Relaxed structures: Pm-3m LiTl(111) on P63/mmc Al5C3N(0001)

4 cells of LiTl(111) on 9 of Al5C3N(0001), with [01-1] along [11-20]; the film is strained by +2.7% and +2.7% in the plane and −0.7% along its normal. The learned potential PET-MAD placed the film on the substrate, for up to three pairs of terminations. DFT then relaxed up to 6 Å on each side of the interface, with the rest of the substrate held and the rest of the film rigid, and the same atoms of each slab alone.

The interface (90 Al, 54 C, 24 Li, 18 N and 24 Tl atoms), relaxed in r2SCAN+rVV10:
210
Lattice="9.9668 0 0 -4.9834 8.6315 0 0 0 44.8" pbc="T T F"
N -1.659 2.874 6.757
N 1.663 2.874 6.757
N 4.986 2.874 6.757
N -3.32 5.751 6.757
N 0.002 5.751 6.757
N 3.325 5.751 6.757
N -4.981 8.628 6.757
N -1.659 8.628 6.757
N 1.663 8.628 6.757
Al 1.663 0.956 6.896
Al 4.985 0.956 6.896
Al 8.307 0.956 6.896
Al 0.002 3.833 6.896
Al 3.324 3.833 6.896
Al 6.646 3.833 6.896
Al -1.66 6.71 6.896
Al 1.663 6.71 6.896
Al 4.985 6.71 6.896
Al -1.66 2.873 8.787
Al 1.662 2.873 8.787
Al 4.985 2.873 8.787
Al -3.321 5.75 8.787
Al 0.001 5.75 8.787
Al 3.324 5.75 8.787
Al -4.982 8.628 8.787
Al -1.66 8.628 8.787
Al 1.663 8.628 8.787
C 1.663 0.955 9.107
C 4.985 0.955 9.107
C 8.308 0.955 9.107
C 0.002 3.833 9.107
C 3.324 3.833 9.107
C 6.647 3.833 9.107
C -1.659 6.71 9.107
C 1.663 6.71 9.107
C 4.986 6.71 9.107
Al 1.661 0.959 11.019
Al 4.984 0.959 11.019
Al 8.306 0.959 11.019
Al 0 3.836 11.019
Al 3.322 3.836 11.019
Al 6.645 3.836 11.019
Al -1.661 6.714 11.019
Al 1.661 6.714 11.019
Al 4.984 6.714 11.019
C 0 0 12.009
C 3.322 0 12.009
C 6.644 0 12.009
C -1.661 2.877 12.009
C 1.661 2.877 12.009
C 4.983 2.877 12.009
C -3.322 5.754 12.009
C 0 5.754 12.009
C 3.322 5.754 12.009
Al 0 1.918 13
Al 3.322 1.918 13
Al 6.645 1.918 13
Al -1.661 4.795 13
Al 1.661 4.795 13
Al 4.983 4.795 13
Al -3.322 7.672 13
Al 0 7.672 13
Al 3.322 7.672 13
C 0 1.918 14.916
C 3.322 1.918 14.916
C 6.645 1.918 14.916
C -1.661 4.795 14.916
C 1.661 4.795 14.916
C 4.983 4.795 14.916
C -3.322 7.672 14.916
C 0 7.672 14.916
C 3.322 7.672 14.916
Al 0 0 15.208
Al 3.322 0 15.208
Al 6.644 0 15.208
Al -1.661 2.877 15.208
Al 1.661 2.877 15.208
Al 4.983 2.877 15.208
Al -3.322 5.754 15.208
Al 0 5.754 15.208
Al 3.322 5.754 15.208
N 0 0 17.198
N 3.322 0 17.198
N 6.644 0 17.198
Al 0 1.918 17.198
Al 3.322 1.918 17.198
Al 6.645 1.918 17.198
N -1.661 2.877 17.198
N 1.661 2.877 17.198
N 4.983 2.877 17.198
Al -1.661 4.795 17.198
Al 1.661 4.795 17.198
Al 4.983 4.795 17.198
N -3.322 5.754 17.198
N 0 5.754 17.198
N 3.322 5.754 17.198
Al -3.322 7.672 17.198
Al 0 7.672 17.198
Al 3.322 7.672 17.198
Al 0 0 19.189
Al 3.322 0 19.189
Al 6.644 0 19.189
Al -1.661 2.877 19.189
Al 1.661 2.877 19.189
Al 4.983 2.877 19.189
Al -3.322 5.754 19.189
Al 0 5.754 19.189
Al 3.322 5.754 19.189
C 0 1.918 19.48
C 3.322 1.918 19.48
C 6.645 1.918 19.48
C -1.661 4.795 19.48
C 1.661 4.795 19.48
C 4.983 4.795 19.48
C -3.322 7.672 19.48
C 0 7.672 19.48
C 3.322 7.672 19.48
Al 0.001 1.917 21.409
Al 3.306 1.917 21.395
Al 6.66 1.914 21.396
Al -1.65 4.784 21.396
Al 1.652 4.782 21.396
Al 4.981 4.796 21.393
Al -3.329 7.688 21.395
Al 0 7.672 21.383
Al 3.329 7.687 21.396
C 0 0.007 22.423
C 3.312 0.006 22.373
C 6.654 0.005 22.374
C -1.653 2.873 22.422
C 1.655 2.873 22.423
C 4.982 2.88 22.381
C 0 5.743 22.374
C 3.325 5.753 22.383
C 6.641 5.754 22.38
Al 4.98 0.96 23.328
Al -1.663 6.716 23.328
Al 1.662 6.713 23.327
Al 1.653 0.964 23.446
Al 8.319 0.965 23.44
Al 0.002 3.822 23.44
Al 3.322 3.835 23.397
Al 6.643 3.838 23.388
Al 4.985 6.714 23.397
C 4.983 0.949 25.239
C -1.653 6.718 25.239
C 1.65 6.72 25.239
C 3.352 3.853 25.345
C 6.615 3.854 25.33
C 4.984 6.68 25.344
C 1.679 0.949 25.406
C 8.29 0.95 25.4
C 0 3.854 25.401
Al 4.986 2.83 25.526
Al -3.28 5.776 25.528
Al -0.001 5.799 25.504
Al 3.279 5.78 25.526
Al -1.618 8.607 25.529
Al 1.622 8.61 25.503
Al 1.693 2.895 25.716
Al 8.272 2.897 25.695
Al 4.984 8.595 25.715
Li 4.96 4.805 27.41
Li 1.819 0.866 27.562
Li 8.144 0.882 27.558
Li -0.014 4.015 27.558
Tl -0.044 7.693 28.428
Tl 7.406 3.397 28.537
Tl 2.511 3.379 28.584
Tl 4.972 7.639 28.58
Li 4.989 1.928 29.349
Li -2.5 6.224 29.348
Li 2.482 6.238 29.318
Li 0.031 1.898 29.55
Tl 2.59 0.424 30.327
Tl 7.475 0.439 30.334
Tl 0.035 4.814 30.335
Tl 5.024 4.771 30.322
Li 0 7.674 31.393
Li 2.561 3.349 31.485
Li 7.52 3.329 31.475
Li 5.025 7.62 31.483
Tl 5.026 1.815 32.29
Tl 0.014 1.912 32.303
Tl -2.381 6.25 32.288
Tl 2.38 6.3 32.275
Li 2.528 0.462 33.323
Li 7.511 0.462 33.323
Li 0.036 4.777 33.323
Li 5.019 4.777 33.323
Tl 2.529 3.333 34.354
Tl 7.513 3.333 34.354
Tl 0.037 7.649 34.354
Tl 5.021 7.649 34.354
Li 0.038 1.894 35.147
Li 5.021 1.894 35.147
Li -2.454 6.21 35.147
Li 2.53 6.21 35.147
Tl 2.534 0.459 36.431
Tl 7.518 0.459 36.431
Tl 0.042 4.774 36.431
Tl 5.026 4.774 36.431
Li 2.535 3.338 37.185
Li 7.519 3.338 37.185
Li 0.044 7.654 37.185
Li 5.027 7.654 37.185
Tl 0.042 1.897 38.048
Tl 5.025 1.897 38.048
Tl -2.45 6.213 38.048
Tl 2.533 6.213 38.048

The strained slab of Pm-3m LiTl(111) alone (24 Li and 24 Tl atoms), relaxed in r2SCAN+rVV10:
48
Lattice="9.9668 0 0 -4.9834 8.6315 0 0 0 24" pbc="T T F"
Li 2.459 0.471 6.769
Li 7.445 0.472 6.768
Li -0.031 4.785 6.768
Li 4.95 4.787 6.768
Tl 2.445 3.357 7.702
Tl 7.428 3.357 7.702
Tl -0.046 7.673 7.702
Tl 4.937 7.672 7.702
Li -0.009 1.902 8.496
Li 4.974 1.903 8.491
Li -2.5 6.219 8.492
Li 2.482 6.218 8.491
Tl 2.545 0.439 9.576
Tl 7.528 0.439 9.575
Tl 0.052 4.754 9.575
Tl 5.037 4.754 9.576
Li 2.503 3.348 10.632
Li 7.489 3.346 10.632
Li 0.012 7.663 10.633
Li 4.995 7.665 10.632
Tl -0.013 1.928 11.49
Tl 4.97 1.929 11.486
Tl -2.506 6.244 11.487
Tl 2.478 6.244 11.486
Li 2.523 0.468 12.522
Li 7.506 0.468 12.522
Li 0.031 4.784 12.522
Li 5.014 4.784 12.522
Tl 2.524 3.339 13.553
Tl 7.508 3.339 13.553
Tl 0.033 7.655 13.553
Tl 5.016 7.655 13.553
Li 0.033 1.9 14.345
Li 5.016 1.9 14.345
Li -2.459 6.216 14.345
Li 2.525 6.216 14.345
Tl 2.529 0.465 15.629
Tl 7.513 0.465 15.629
Tl 0.038 4.781 15.629
Tl 5.021 4.781 15.629
Li 2.53 3.345 16.384
Li 7.514 3.345 16.384
Li 0.039 7.66 16.384
Li 5.022 7.66 16.384
Tl 0.037 1.904 17.246
Tl 5.02 1.904 17.246
Tl -2.455 6.22 17.246
Tl 2.528 6.22 17.246

The interface (90 Al, 54 C, 24 Li, 18 N and 24 Tl atoms), relaxed in r2SCAN+rVV10:
210
Lattice="9.9668 0 0 -4.9834 8.6315 0 0 0 44.8" pbc="T T F"
Al 1.661 2.876 6.66
Al 4.983 2.876 6.66
Al 8.305 2.876 6.66
Al -0.001 5.753 6.66
Al 3.322 5.753 6.66
Al 6.644 5.753 6.66
Al -1.662 8.63 6.66
Al 1.661 8.63 6.66
Al 4.983 8.63 6.66
C 0 1.917 6.903
C 3.322 1.917 6.903
C 6.644 1.917 6.903
C -1.662 4.794 6.903
C 1.661 4.794 6.903
C 4.983 4.794 6.903
C -3.323 7.671 6.903
C 0 7.671 6.903
C 3.322 7.671 6.903
Al 0.004 1.916 8.845
Al 3.326 1.916 8.845
Al 6.648 1.916 8.845
Al -1.658 4.793 8.845
Al 1.665 4.793 8.845
Al 4.987 4.793 8.845
Al -3.319 7.67 8.845
Al 0.004 7.67 8.845
Al 3.326 7.67 8.845
C -1.66 2.875 9.851
C 1.662 2.875 9.851
C 4.984 2.875 9.851
C -3.321 5.753 9.851
C 0.001 5.753 9.851
C 3.323 5.753 9.851
C -4.983 8.63 9.851
C -1.66 8.63 9.851
C 1.662 8.63 9.851
Al 1.661 0.958 10.836
Al 4.984 0.958 10.836
Al 8.306 0.958 10.836
Al 0 3.835 10.836
Al 3.323 3.835 10.836
Al 6.645 3.835 10.836
Al -1.661 6.712 10.836
Al 1.662 6.712 10.836
Al 4.984 6.712 10.836
C 1.661 0.959 12.75
C 4.983 0.959 12.75
C 8.306 0.959 12.75
C 0 3.836 12.75
C 3.322 3.836 12.75
C 6.645 3.836 12.75
C -1.661 6.713 12.75
C 1.661 6.713 12.75
C 4.983 6.713 12.75
Al 0 0 13.042
Al 3.322 0 13.042
Al 6.644 0 13.042
Al -1.661 2.877 13.042
Al 1.661 2.877 13.042
Al 4.983 2.877 13.042
Al -3.322 5.754 13.042
Al 0 5.754 13.042
Al 3.322 5.754 13.042
N 0 0 15.032
N 3.322 0 15.032
N 6.644 0 15.032
Al 1.661 0.959 15.032
Al 4.983 0.959 15.032
Al 8.306 0.959 15.032
N -1.661 2.877 15.032
N 1.661 2.877 15.032
N 4.983 2.877 15.032
Al 0 3.836 15.032
Al 3.322 3.836 15.032
Al 6.645 3.836 15.032
N -3.322 5.754 15.032
N 0 5.754 15.032
N 3.322 5.754 15.032
Al -1.661 6.713 15.032
Al 1.661 6.713 15.032
Al 4.983 6.713 15.032
Al 0 0 17.022
Al 3.322 0 17.022
Al 6.644 0 17.022
Al -1.661 2.877 17.022
Al 1.661 2.877 17.022
Al 4.983 2.877 17.022
Al -3.322 5.754 17.022
Al 0 5.754 17.022
Al 3.322 5.754 17.022
C 1.661 0.959 17.314
C 4.983 0.959 17.314
C 8.306 0.959 17.314
C 0 3.836 17.314
C 3.322 3.836 17.314
C 6.645 3.836 17.314
C -1.661 6.713 17.314
C 1.661 6.713 17.314
C 4.983 6.713 17.314
Al 1.661 0.959 19.23
Al 4.983 0.959 19.23
Al 8.306 0.959 19.23
Al 0 3.836 19.23
Al 3.322 3.836 19.23
Al 6.645 3.836 19.23
Al -1.661 6.713 19.23
Al 1.661 6.713 19.23
Al 4.983 6.713 19.23
C 0 0 20.221
C 3.322 0 20.221
C 6.644 0 20.221
C -1.661 2.877 20.221
C 1.661 2.877 20.221
C 4.983 2.877 20.221
C -3.322 5.754 20.221
C 0 5.754 20.221
C 3.322 5.754 20.221
Al -0.006 1.911 21.228
Al 3.318 1.924 21.206
Al 6.655 1.912 21.241
Al -1.662 4.777 21.211
Al 1.669 4.791 21.21
Al 4.977 4.796 21.206
Al -3.342 7.684 21.216
Al 0.016 7.682 21.211
Al 3.326 7.681 21.229
C -0.002 1.913 23.14
C 3.32 1.919 23.118
C -1.661 4.779 23.125
C 1.666 4.793 23.122
C 4.981 4.797 23.118
C -3.339 7.683 23.131
C 0.014 7.681 23.125
C 3.326 7.677 23.141
C 6.652 1.914 23.169
Al 3.321 0 23.395
Al 1.642 2.864 23.444
Al 4.988 2.874 23.427
Al -3.323 5.756 23.394
Al 0.001 5.754 23.392
Al 3.324 5.777 23.444
Al 9.936 0.018 23.515
Al -1.644 2.851 23.498
Al 1.692 8.63 23.499
Al 3.325 1.893 25.271
Al -1.662 4.84 25.274
Al 1.638 4.809 25.262
Al 5.008 4.805 25.27
Al -3.285 7.651 25.277
Al -0.038 7.651 25.276
N 4.937 2.904 25.45
N -3.318 5.756 25.421
N -0.004 5.757 25.415
N -1.661 8.627 25.421
Al 6.602 1.943 25.461
N -1.665 2.921 25.53
N 1.716 2.908 25.465
N 3.324 5.691 25.466
N -4.945 8.61 25.54
N 1.621 8.613 25.531
Al 0.046 1.948 25.618
Al 3.32 7.617 25.617
Li 3.273 3.87 27.484
Li -1.699 3.066 27.562
Li -4.817 8.54 27.569
Li 1.477 8.575 27.564
Tl 0.782 2.397 28.637
Tl 5.777 2.429 28.624
Tl -1.617 6.713 28.643
Tl 3.304 6.767 28.638
Li 0.874 5.26 29.414
Li 3.315 1.018 29.466
Li 5.788 5.277 29.457
Li 8.328 0.957 29.623
Tl -4.061 8.114 30.322
Tl -1.644 3.844 30.382
Tl 3.353 3.85 30.364
Tl 0.848 8.162 30.388
Li 0.862 2.423 31.511
Li 5.81 2.429 31.532
Li 3.339 6.723 31.516
Li -1.713 6.767 31.553
Tl 0.694 5.383 32.33
Tl 3.317 0.934 32.4
Tl 8.246 1.029 32.404
Tl 5.855 5.336 32.4
Li -1.654 3.866 33.399
Li 3.329 3.866 33.399
Li -4.146 8.182 33.399
Li 0.837 8.182 33.399
Tl 0.839 2.422 34.43
Tl 5.822 2.422 34.43
Tl -1.652 6.738 34.43
Tl 3.331 6.738 34.43
Li 3.331 0.983 35.222
Li 8.315 0.983 35.222
Li 0.84 5.299 35.222
Li 5.823 5.299 35.222
Tl -1.648 3.864 36.506
Tl 3.336 3.864 36.506
Tl -4.139 8.179 36.506
Tl 0.844 8.179 36.506
Li 0.845 2.428 37.261
Li 5.829 2.428 37.261
Li -1.646 6.743 37.261
Li 3.337 6.743 37.261
Tl 3.335 0.987 38.123
Tl 8.318 0.987 38.123
Tl 0.843 5.303 38.123
Tl 5.827 5.303 38.123

The interface (90 Al, 54 C, 24 Li, 18 N and 24 Tl atoms), relaxed in r2SCAN+rVV10:
210
Lattice="9.9668 0 0 -4.9834 8.6315 0 0 0 44.8" pbc="T T F"
N -1.659 2.874 6.541
N 1.663 2.874 6.541
N 4.986 2.874 6.541
N -3.32 5.751 6.541
N 0.002 5.751 6.541
N 3.325 5.751 6.541
N -4.981 8.628 6.541
N -1.659 8.628 6.541
N 1.663 8.628 6.541
Al 1.663 0.956 6.68
Al 4.985 0.956 6.68
Al 8.307 0.956 6.68
Al 0.002 3.833 6.68
Al 3.324 3.833 6.68
Al 6.646 3.833 6.68
Al -1.66 6.71 6.68
Al 1.663 6.71 6.68
Al 4.985 6.71 6.68
Al -1.66 2.873 8.571
Al 1.662 2.873 8.571
Al 4.985 2.873 8.571
Al -3.321 5.75 8.571
Al 0.001 5.75 8.571
Al 3.324 5.75 8.571
Al -4.982 8.628 8.571
Al -1.66 8.628 8.571
Al 1.663 8.628 8.571
C 1.663 0.955 8.891
C 4.985 0.955 8.891
C 8.308 0.955 8.891
C 0.002 3.833 8.891
C 3.324 3.833 8.891
C 6.647 3.833 8.891
C -1.659 6.71 8.891
C 1.663 6.71 8.891
C 4.986 6.71 8.891
Al 1.661 0.959 10.803
Al 4.984 0.959 10.803
Al 8.306 0.959 10.803
Al 0 3.836 10.803
Al 3.322 3.836 10.803
Al 6.645 3.836 10.803
Al -1.661 6.714 10.803
Al 1.661 6.714 10.803
Al 4.984 6.714 10.803
C 0 0 11.793
C 3.322 0 11.793
C 6.644 0 11.793
C -1.661 2.877 11.793
C 1.661 2.877 11.793
C 4.983 2.877 11.793
C -3.322 5.754 11.793
C 0 5.754 11.793
C 3.322 5.754 11.793
Al 0 1.918 12.784
Al 3.322 1.918 12.784
Al 6.645 1.918 12.784
Al -1.661 4.795 12.784
Al 1.661 4.795 12.784
Al 4.983 4.795 12.784
Al -3.322 7.672 12.784
Al 0 7.672 12.784
Al 3.322 7.672 12.784
C 0 1.918 14.7
C 3.322 1.918 14.7
C 6.645 1.918 14.7
C -1.661 4.795 14.7
C 1.661 4.795 14.7
C 4.983 4.795 14.7
C -3.322 7.672 14.7
C 0 7.672 14.7
C 3.322 7.672 14.7
Al 0 0 14.992
Al 3.322 0 14.992
Al 6.644 0 14.992
Al -1.661 2.877 14.992
Al 1.661 2.877 14.992
Al 4.983 2.877 14.992
Al -3.322 5.754 14.992
Al 0 5.754 14.992
Al 3.322 5.754 14.992
N 0 0 16.982
N 3.322 0 16.982
N 6.644 0 16.982
Al 0 1.918 16.982
Al 3.322 1.918 16.982
Al 6.645 1.918 16.982
N -1.661 2.877 16.982
N 1.661 2.877 16.982
N 4.983 2.877 16.982
Al -1.661 4.795 16.982
Al 1.661 4.795 16.982
Al 4.983 4.795 16.982
N -3.322 5.754 16.982
N 0 5.754 16.982
N 3.322 5.754 16.982
Al -3.322 7.672 16.982
Al 0 7.672 16.982
Al 3.322 7.672 16.982
Al 0 0 18.972
Al 3.322 0 18.972
Al 6.644 0 18.972
Al -1.661 2.877 18.972
Al 1.661 2.877 18.972
Al 4.983 2.877 18.972
Al -3.322 5.754 18.972
Al 0 5.754 18.972
Al 3.322 5.754 18.972
C 0 1.918 19.264
C 3.322 1.918 19.264
C 6.645 1.918 19.264
C -1.661 4.795 19.264
C 1.661 4.795 19.264
C 4.983 4.795 19.264
C -3.322 7.672 19.264
C 0 7.672 19.264
C 3.322 7.672 19.264
Al 0.001 1.915 21.179
Al 3.326 1.925 21.178
Al 6.641 1.927 21.179
Al -1.673 4.789 21.18
Al 1.672 4.791 21.181
Al 4.985 4.793 21.188
Al -3.331 7.663 21.178
Al 0.001 7.671 21.173
Al 3.33 7.661 21.18
C 1.669 2.877 22.173
C 4.984 2.881 22.192
C 8.298 2.878 22.171
C 3.329 5.748 22.203
C 6.637 5.747 22.195
C 0.002 5.753 22.163
C -1.659 8.628 22.155
C 1.659 8.625 22.16
C 4.984 8.618 22.173
Al 1.677 0.945 23.141
Al 8.289 0.947 23.14
Al 0 3.845 23.14
Al 4.983 0.952 23.167
Al 3.332 3.83 23.205
Al 6.638 3.835 23.208
Al -1.659 6.715 23.162
Al 1.655 6.714 23.173
Al 4.986 6.703 23.209
C 1.667 0.947 25.064
C 4.981 0.939 25.093
C 8.296 0.946 25.06
C 0.001 3.841 25.064
C -1.651 6.721 25.087
C 1.645 6.718 25.109
C 3.313 3.821 25.163
C 6.655 3.825 25.163
C 4.983 6.723 25.174
Al -0.002 0.031 25.296
Al -1.637 2.851 25.311
Al 1.637 2.852 25.302
Al 6.645 0.005 25.39
Al 4.985 2.845 25.434
Al -0.01 5.748 25.381
Al -3.299 5.762 25.424
Al 3.304 5.755 25.406
Al -1.665 8.63 25.383
Li 3.254 3.82 27.415
Li 6.713 3.791 27.398
Li 4.951 6.735 27.436
Tl -0.084 2.373 27.93
Tl -2.269 6.338 28.046
Tl 2.164 6.369 27.954
Tl 4.974 1.717 28.084
Li -0.045 7.749 29.018
Tl 2.265 0.577 29.192
Tl 7.636 0.557 29.29
Tl 5.037 4.761 29.652
Tl -0.021 4.874 29.671
Li 5.023 1.651 30.838
Li 0.003 1.853 30.79
Li 2.515 6.247 30.774
Li -2.379 6.277 30.836
Tl 2.591 3.291 31.236
Tl 7.389 3.321 31.335
Tl 5.044 7.567 31.347
Tl 0.064 7.553 31.736
Li 2.469 0.429 32.445
Li 7.524 0.443 32.441
Li -0.036 4.665 32.556
Li 4.946 4.75 32.583
Tl -0.104 1.902 33.576
Tl 4.88 1.902 33.576
Tl -2.596 6.218 33.576
Tl 2.388 6.218 33.576
Li 2.386 3.342 34.476
Li 7.37 3.342 34.476
Li -0.105 7.658 34.476
Li 4.878 7.658 34.476
Tl 2.386 0.463 35.497
Tl 7.37 0.463 35.497
Tl -0.105 4.779 35.497
Tl 4.878 4.779 35.497
Li -0.1 1.903 36.552
Li 4.883 1.903 36.552
Li -2.592 6.218 36.552
Li 2.392 6.218 36.552
Tl 2.39 3.34 37.411
Tl 7.374 3.34 37.411
Tl -0.101 7.656 37.411
Tl 4.882 7.656 37.411
Li 2.386 0.464 38.278
Li 7.369 0.464 38.278
Li -0.106 4.78 38.278
Li 4.877 4.78 38.278

The strained slab of Pm-3m LiTl(111) alone (24 Li and 24 Tl atoms), relaxed in r2SCAN+rVV10:
48
Lattice="9.9668 0 0 -4.9834 8.6315 0 0 0 24" pbc="T T F"
Tl 0.048 1.816 6.81
Tl 5.036 1.812 6.801
Tl -2.443 6.133 6.802
Tl 2.545 6.138 6.805
Li 2.502 3.279 7.575
Li 7.484 3.28 7.589
Li 0.01 7.592 7.614
Li 4.995 7.596 7.59
Tl 2.52 0.392 8.379
Tl 7.502 0.392 8.384
Tl 0.027 4.707 8.378
Tl 5.009 4.704 8.383
Li 0.035 1.827 9.715
Li 5.019 1.82 9.709
Li -2.452 6.144 9.709
Li 2.523 6.146 9.711
Tl 2.509 3.278 10.45
Tl 7.486 3.279 10.46
Tl 0.013 7.591 10.478
Tl 4.999 7.59 10.46
Li 2.495 0.407 11.495
Li 7.483 0.405 11.496
Li 0.007 4.715 11.495
Li 4.987 4.72 11.496
Tl -0.004 1.842 12.543
Tl 4.979 1.842 12.543
Tl -2.496 6.157 12.543
Tl 2.488 6.157 12.543
Li 2.486 3.281 13.443
Li 7.47 3.281 13.443
Li -0.006 7.597 13.443
Li 4.978 7.597 13.443
Tl 2.486 0.403 14.464
Tl 7.469 0.403 14.464
Tl -0.006 4.718 14.464
Tl 4.978 4.718 14.464
Li 0 1.842 15.519
Li 4.983 1.842 15.519
Li -2.492 6.157 15.519
Li 2.491 6.157 15.519
Tl 2.49 3.28 16.378
Tl 7.474 3.28 16.378
Tl -0.001 7.595 16.378
Tl 4.982 7.595 16.378
Li 2.485 0.403 17.245
Li 7.469 0.403 17.245
Li -0.006 4.719 17.245
Li 4.977 4.719 17.245
